Relaxed structures from a DFT study of amorphous Rh65Al35; melt-quenched

They can include metastable forms, forms that only their symmetry keeps from distorting, and reference structures, such as a clean host or a free molecule. Many lattices were held, and may come from another functional. Learned potentials proposed many of the starting structures, and made any amorphous part.

A cell of the glass (49 Al and 91 Rh atoms), relaxed in PBEsol with its volume free:
140
Lattice="12.4848 0 0 0 12.4848 0 0 0 12.4848" pbc="T T T"
Al 10.355 10.265 0.01
Rh 8.331 11.611 0.037
Al 1.057 9.57 0.212
Rh 11.337 7.868 0.27
Rh 8.32 8.699 0.395
Al 6.37 0.438 0.478
Rh 2.851 7.791 0.775
Rh 12.287 11.608 1.003
Rh 4.077 0.196 1.128
Rh 8.39 1.711 1.148
Al 6.379 3.332 1.143
Rh 6.216 10.502 1.105
Al 9.104 4.125 1.193
Al 0.787 6.435 1.226
Rh 7.152 5.768 1.278
Al 11.382 2.059 1.465
Rh 2.856 5.046 1.514
Rh 3.994 2.765 1.579
Rh 11.574 4.678 1.577
Al 4.873 6.577 1.627
Al 9.346 7.083 1.91
Rh 2.38 10.715 1.98
Al 1.68 0.583 2.063
Rh 1.19 2.924 2.074
Rh 10.007 12.3 2.15
Rh 4.452 9.042 2.284
Rh 10.866 9.484 2.307
Al 8.521 10.305 2.276
Rh 6.879 8.367 2.617
Rh 0.923 8.479 2.568
Rh 6.013 1.507 2.775
Rh 7.544 3.762 3.247
Al 4.754 11.362 3.171
Rh 9.799 2.344 3.327
Rh 5.163 4.811 3.259
Rh 11.358 7.089 3.321
Rh 3.087 6.893 3.431
Al 0.133 10.687 3.408
Al 7.984 0.21 3.5
Rh 9.766 5.049 3.469
Rh 0.992 5.265 3.51
Rh 12.098 0.724 3.568
Rh 3.605 1.306 3.741
Al 2.902 3.668 3.779
Rh 7.551 6.333 3.813
Al 11.984 3.308 3.99
Rh 9.142 8.495 4.07
Al 2.731 9.395 4.091
Rh 7.366 10.445 4.403
Rh 1.941 11.926 4.439
Rh 10.319 11.001 4.535
Rh 5.263 9.187 4.722
Al 5.209 6.769 4.794
Al 0.9 7.372 4.813
Rh 5.724 0.167 4.981
Al 5.394 3.003 4.978
Rh 1.369 1.982 5.206
Rh 7.693 2.051 5.174
Al 10.215 0.907 5.26
Rh 11.539 5.442 5.447
Al 9.592 3.694 5.468
Rh 3.471 5.161 5.626
Al 9.299 6.573 5.604
Rh 6.819 4.956 5.82
Rh 11.198 8.426 5.92
Rh 1.094 9.616 5.944
Rh 3.812 10.917 5.859
Al 12.335 11.742 5.851
Al 1.195 4.336 6.005
Rh 3.279 7.892 6.047
Rh 7.156 7.896 6.044
Rh 8.149 12.211 6.219
Al 3.784 1.347 6.325
Al 8.99 9.794 6.268
Al 6.148 11.02 6.907
Rh 1.922 0.001 7.067
Rh 1.174 6.625 7.063
Rh 9.542 2.061 7.342
Al 7.384 3.208 7.315
Rh 6.077 1.036 7.387
Rh 4.894 3.603 7.447
Rh 5.249 6.367 7.441
Rh 11.802 3.546 7.453
Rh 9.262 4.945 7.493
Rh 5.179 8.927 7.465
Rh 10.479 11.97 7.46
Rh 2.141 2.767 7.74
Al 11.296 6.433 7.66
Al 12.395 1.199 7.765
Rh 9.092 7.798 7.842
Al 2.732 9.993 7.827
Al 3.06 5.176 8.108
Rh 0.318 10.902 8.407
Al 10.621 9.642 8.516
Rh 7.905 10.196 8.521
Rh 4.137 11.965 8.461
Al 8.281 0.329 8.626
Rh 3.075 7.669 8.677
Al 0.693 8.449 8.708
Rh 6.906 4.992 9.025
Al 4.319 1.832 9.142
Rh 6.78 7.797 9.329
Rh 6.842 2.342 9.515
Al 9.024 3.399 9.546
Rh 11.012 4.657 9.597
Rh 1.069 5.525 9.555
Rh 1.959 0.757 9.697
Rh 10.83 1.601 9.682
Al 8.936 6.22 9.67
Al 0.61 3.053 9.823
Rh 5 9.907 9.793
Rh 11.277 7.321 9.874
Rh 4.699 6.035 9.996
Rh 3.171 3.721 10.198
Rh 2.201 10.136 10.238
Rh 9.704 11.453 10.178
Rh 6.507 12.234 10.25
Rh 9.207 8.729 10.48
Al 12.292 12.121 10.556
Rh 11.932 9.708 10.747
Al 3.712 8.18 10.947
Al 4.145 12.171 10.935
Rh 1.111 7.627 11.134
Al 7.06 9.932 11.07
Al 8.361 1.346 11.182
Al 6.854 6.263 11.346
Rh 5.235 2.084 11.559
Rh 7.62 3.871 11.586
Al 2.722 5.789 11.571
Al 11.793 5.634 11.663
Rh 10.501 3.254 11.849
Rh 0.332 1.643 11.933
Rh 9.397 6.084 12.044
Al 2.769 2.035 12.056
Rh 1.991 12.016 12.124
Rh 10.481 0.54 12.174
Rh 1.06 4.113 12.181
Rh 4.884 4.67 12.215
Rh 5.695 8.147 12.44
Rh 3.899 10.166 12.421

A cell of the glass (49 Al and 91 Rh atoms), relaxed in PBEsol with its volume free:
140
Lattice="12.4756 0 0 0 12.4756 0 0 0 12.4756" pbc="T T T"
Al 11.116 2.399 0.057
Al 3.424 10.362 0.08
Rh 6.399 6.48 0.263
Rh 0.386 9.423 0.51
Rh 5.603 9.243 0.606
Al 2.243 1.513 0.707
Rh 12.349 0.563 0.802
Rh 7.104 1.724 0.865
Rh 3.965 5.549 0.899
Rh 1.399 5.844 0.894
Rh 4.413 2.913 0.995
Rh 10.29 8.591 1.216
Rh 4.462 0.231 1.265
Rh 9.271 3.386 1.266
Al 7.845 8.214 1.349
Rh 9.737 0.69 1.42
Rh 9.308 5.939 1.413
Rh 2.855 8.232 1.38
Al 6.53 4.232 1.492
Al 11.554 4.704 1.502
Rh 2.036 11.7 1.663
Rh 8.733 10.721 1.958
Al 6.376 11.379 2.049
Al 2.377 3.919 2.062
Al 11.71 11.074 2.067
Al 5.022 7.302 2.277
Rh 0.306 2.654 2.364
Al 0.506 7.655 2.36
Rh 4.094 10.318 2.603
Al 5.543 2.052 2.931
Rh 7.197 6.185 2.901
Rh 2.81 1.6 3.138
Rh 7.814 0.619 3.191
Rh 2.74 6.227 3.196
Rh 10.764 6.865 3.231
Rh 6.502 9.066 3.228
Rh 4.843 4.481 3.322
Rh 1.348 9.866 3.302
Rh 7.712 3.287 3.42
Rh 0.291 5.225 3.543
Rh 0.294 0.291 3.584
Rh 10.332 2.245 3.591
Rh 11.213 9.327 3.607
Al 9.615 4.706 3.731
Al 8.833 9.202 3.918
Rh 10.144 11.936 3.858
Rh 5.113 0.084 4.129
Al 2.693 11.873 4.221
Al 3.098 8.432 4.302
Rh 2.512 3.948 4.518
Rh 5.065 6.89 4.693
Al 0.657 2.4 4.852
Al 6.586 5.029 4.979
Rh 8.511 6.981 5.044
Rh 0.496 7.692 4.966
Rh 7.575 11.096 4.991
Rh 4.793 10.212 5.071
Al 8.764 1.156 5.385
Rh 6.306 2.419 5.387
Rh 12.29 10.86 5.402
Al 3.75 1.829 5.604
Rh 10.918 5.687 5.62
Al 10.642 8.244 5.712
Al 6.587 8.59 5.656
Rh 11.327 0.902 5.764
Rh 2.761 6.36 5.828
Rh 2.278 10.137 5.918
Al 0.766 5.025 5.965
Rh 8.5 4.314 6.126
Rh 4.498 4.253 6.175
Al 9.985 10.942 6.164
Rh 1.443 0.403 6.277
Al 10.585 3.147 6.25
Al 6.228 0.187 6.382
Rh 4.256 8.361 6.837
Rh 3.851 12.108 6.933
Rh 2.029 3.185 7.026
Rh 8.504 9.163 6.97
Rh 6.788 6.541 7.174
Al 9.309 6.466 7.431
Rh 1.678 8.149 7.439
Rh 6.044 10.408 7.366
Rh 7.939 2.07 7.508
Al 12.099 6.82 7.541
Rh 8.28 11.876 7.629
Al 6.46 4.176 7.71
Al 0.556 10.292 7.729
Al 4.301 6.098 7.755
Rh 11.874 4.379 7.95
Al 0.087 1.759 7.988
Rh 5.339 1.833 8
Rh 10.961 8.932 8.071
Rh 11.279 12.016 8.062
Al 3.325 10.127 8.328
Rh 1.828 5.695 8.367
Al 3.017 1.479 8.691
Rh 9.246 3.964 8.75
Al 5.913 8.317 8.682
Al 9.756 1.361 8.931
Rh 3.977 3.931 8.906
Rh 1.453 12.162 9.036
Al 5.122 12.067 9.203
Rh 8.728 8.405 9.394
Rh 1.417 3.426 9.518
Rh 3.295 7.66 9.471
Rh 10.578 6.321 9.555
Al 9.641 10.902 9.63
Al 7.937 5.909 9.685
Rh 0.457 7.819 9.722
Rh 7.211 10.533 9.675
Rh 7.35 0.695 9.781
Rh 6.713 3.207 9.873
Rh 5.533 5.971 9.871
Rh 11.34 3.099 10.14
Rh 12.047 10.393 10.127
Rh 2.09 9.824 10.447
Rh 4.715 9.877 10.45
Al 0.266 5.399 10.548
Rh 11.152 0.391 10.714
Al 0.895 1.433 10.803
Rh 2.805 5.37 10.944
Rh 6.673 8.206 10.913
Al 10.729 8.602 11.017
Rh 3.198 2.585 11.117
Rh 3.329 12.364 11.056
Rh 8.962 2.313 11.22
Al 5.42 1.483 11.456
Al 5.074 4.24 11.484
Al 10.081 4.789 11.492
Rh 8.865 7.056 11.693
Al 4.338 7.493 11.724
Al 1.666 7.646 11.761
Al 0.979 11.509 11.808
Rh 7.683 4.469 11.87
Rh 8.415 9.795 11.91
Rh 6.107 11.642 11.853
Al 8.47 12.368 11.954
Rh 0.841 3.531 12.248
Rh 11.581 6.713 12.39
Rh 10.655 10.956 12.368

A cell of the glass (49 Al and 91 Rh atoms), relaxed in PBEsol with its volume free:
140
Lattice="12.4655 0 0 0 12.4655 0 0 0 12.4655" pbc="T T T"
Rh 6.375 0.175 0.032
Al 2.909 5.645 0.101
Rh 1.701 8.509 0.121
Rh 6.642 9.954 0.146
Rh 1.007 11.035 0.069
Rh 9.057 6.447 0.27
Rh 10.732 2.354 0.422
Al 6.142 4.824 0.42
Rh 4.336 8.885 0.401
Al 11.302 12.281 0.597
Rh 5.359 2.353 0.961
Rh 2.802 2.815 1.014
Al 8.23 1.514 1.274
Al 4.559 11.362 1.29
Rh 0.43 3.759 1.424
Rh 0.478 6.474 1.354
Rh 10.2 9.988 1.582
Rh 8.055 3.998 1.748
Al 1.892 0.083 1.816
Rh 7.934 8.279 1.846
Al 0.007 8.937 1.825
Al 10.616 4.882 1.878
Rh 3.069 7.284 1.901
Al 7.8 11.026 1.982
Rh 4.308 4.725 2.068
Al 5.513 7.075 2.23
Rh 2.515 10.031 2.176
Rh 10.435 7.415 2.316
Rh 12.236 1.417 2.414
Rh 3.924 1.104 2.617
Rh 9.744 12.427 2.61
Rh 5.762 9.618 2.656
Rh 12.319 11.248 2.694
Rh 6.419 0.413 2.789
Al 1.904 5.09 2.949
Rh 10.002 2.639 3.105
Al 6.136 2.928 3.117
Al 8.387 6.064 3.131
Rh 1.886 2.588 3.463
Al 9.068 9.427 3.724
Rh 1.375 7.755 3.752
Rh 11.876 5.904 3.923
Rh 6.141 5.351 3.989
Rh 4.406 11.336 4.027
Al 12.122 3.4 4.08
Al 3.817 8.787 4.055
Rh 11.496 9.12 4.243
Rh 3.68 6.253 4.259
Rh 6.944 7.927 4.282
Rh 1.818 12.446 4.321
Al 8.364 0.955 4.422
Al 1.334 10.057 4.384
Al 11.429 0.389 4.502
Rh 4.19 3.6 4.493
Rh 8.082 3.621 4.481
Rh 7.146 10.981 4.583
Rh 9.676 7.287 4.92
Al 3.777 1.273 4.999
Rh 6.181 1.76 5.346
Al 10.046 4.75 5.308
Rh 9.75 11.221 5.261
Al 1.497 6.194 5.557
Rh 10.129 2.224 5.813
Al 2.096 3.519 5.777
Rh 0.495 1.682 5.908
Rh 5.412 9.577 5.902
Rh 7.8 5.78 6.11
Al 5.533 6.93 6.141
Al 8.032 8.916 6.136
Rh 2.934 10.578 6.142
Rh 0.168 11.296 6.192
Rh 12.293 4.441 6.342
Al 5.844 4.084 6.361
Rh 3.261 7.918 6.386
Rh 0.721 8.605 6.506
Rh 4.996 12.161 6.506
Al 11.469 6.725 6.577
Al 10.843 9.361 6.702
Rh 7.911 0.225 6.778
Rh 3.691 5.151 6.779
Al 2.432 0.465 7.045
Rh 7.895 3.005 7.015
Al 10.685 12.385 7.219
Rh 3.916 2.435 7.273
Al 11.45 2.633 7.845
Rh 9.294 7.428 7.757
Rh 8.919 10.399 7.778
Rh 9.756 4.769 7.89
Al 6.106 1.535 7.999
Rh 1.475 6.092 7.965
Rh 6.67 8.493 8.138
Al 6.467 11.054 8.125
Rh 1.38 3.342 8.206
Rh 4.293 9.68 8.29
Rh 0.464 0.567 8.434
Al 7.076 5.941 8.441
Al 1.771 10.727 8.351
Rh 4.422 7.034 8.545
Rh 9.423 1.427 8.596
Rh 11.942 7.717 8.816
Rh 2.072 8.369 8.829
Rh 11.735 10.611 8.794
Rh 4.063 12.35 9.019
Rh 5.652 3.893 9.057
Al 12.123 5.07 9.172
Al 8.115 3.402 9.384
Al 3.155 4.74 9.352
Al 9.995 8.906 9.65
Al 9.556 11.643 9.76
Rh 7.189 0.375 9.901
Rh 2.843 2.077 9.87
Rh 10.59 3.371 10.131
Al 0.336 2.353 10.209
Rh 10.034 6.106 10.18
Rh 7.973 7.64 10.209
Rh 7.659 10.192 10.188
Rh 5.499 8.655 10.475
Al 0.547 9.301 10.542
Al 1.649 12.389 10.549
Rh 11.37 0.469 10.648
Al 5.16 1.552 10.653
Rh 2.971 10.289 10.731
Rh 7.473 5.269 10.791
Rh 4.945 5.993 10.814
Rh 1.03 6.623 10.837
Al 3.264 7.739 10.824
Al 5.287 11.171 10.83
Al 9.167 1.468 11.119
Rh 1.49 4.058 11.394
Rh 11.018 10.332 11.446
Rh 4.201 3.672 11.501
Rh 7.142 2.725 11.611
Al 9.224 4.113 12.022
Rh 11.588 5.078 12.01
Rh 11.334 7.748 12.083
Al 8.966 8.992 12.127
Rh 3.48 0.524 12.238
Rh 8.857 11.74 12.241
Rh 0.869 1.482 12.441
Rh 6.522 7.276 12.418
